Relaxed surfaces of GaO2H (Pmn21)

Miller indices refer to the conventional cell with roughly a = 3.0 Å, b = 4.3 Å, c = 4.9 Å. A slab's termination, or an adsorbate's site, needn't be the most stable one. Unless it was free, the lattice is the bulk crystal's, which may come from another functional.

A (100) slab (8 Ga, 8 H and 16 O atoms), relaxed in r2SCAN+rVV10:
32
Lattice="4.3158 0 0 0 4.8722 0 0 0 24.2382" pbc="T T F"
H 2.889 0.24 6.6
O 2.219 0.952 6.803
O 4.171 3.98 6.823
Ga 3.27 2.457 7.194
Ga 0.863 4.802 8.226
O 0.041 1.642 8.486
H 1.248 2.501 8.512
O 2.041 3.159 8.481
H 2.952 0.071 9.838
O 4.251 4.091 9.847
O 2.154 0.698 9.863
Ga 3.325 2.398 10.004
Ga 0.958 4.841 11.295
O 0.033 1.665 11.429
H 1.314 2.499 11.433
O 2.128 3.114 11.411
H 3.002 0.063 12.806
O 2.188 0.678 12.827
O 4.283 4.101 12.809
Ga 3.358 2.405 12.943
Ga 0.991 4.834 14.234
O 0.065 1.655 14.391
H 1.364 2.508 14.4
O 2.161 3.135 14.375
H 3.068 0.065 15.726
O 2.275 0.723 15.757
O 4.275 4.079 15.752
Ga 3.453 2.366 16.012
Ga 1.046 0.021 17.044
O 0.145 1.544 17.415
O 2.096 3.388 17.435
H 1.426 2.676 17.638

A (100) slab (12 Ga, 12 H and 24 O atoms), relaxed in r2SCAN+rVV10 with the first 16 atoms held:
48
Lattice="4.3158 0 0 0 4.8722 0 0 0 30.1229" pbc="T T F"
H 2.982 0.088 12.855
O 2.172 0.691 12.855
Ga 3.355 2.436 12.855
O 4.283 4.133 12.855
Ga 0.961 0 14.326
O 0.033 1.697 14.326
H 1.334 2.524 14.326
O 2.143 3.127 14.326
H 2.982 0.088 15.797
O 2.172 0.691 15.797
Ga 3.355 2.436 15.797
O 4.283 4.133 15.797
Ga 0.961 0 17.268
O 0.033 1.697 17.268
H 1.334 2.524 17.268
O 2.143 3.127 17.268
H 2.916 0.276 6.585
O 2.247 0.99 6.777
O 4.202 4.012 6.831
Ga 3.296 2.486 7.166
Ga 0.879 4.823 8.252
O 0.061 1.667 8.469
H 1.269 2.518 8.492
O 2.064 3.176 8.471
H 2.96 0.09 9.847
O 2.16 0.713 9.862
O 4.266 4.112 9.862
Ga 3.332 2.418 9.964
Ga 0.962 4.858 11.337
O 0.042 1.688 11.392
H 1.313 2.512 11.397
O 2.13 3.128 11.387
H 3.003 0.076 18.726
O 2.185 0.692 18.736
O 4.274 4.124 18.731
Ga 3.354 2.422 18.786
Ga 0.984 4.855 20.159
O 0.05 1.676 20.261
H 1.356 2.526 20.276
O 2.155 3.149 20.261
H 3.047 0.082 21.631
O 2.251 0.74 21.652
O 4.255 4.103 21.654
Ga 3.437 2.386 21.871
Ga 1.019 0.05 22.956
O 0.114 1.576 23.292
O 2.069 3.426 23.346
H 1.399 2.713 23.538
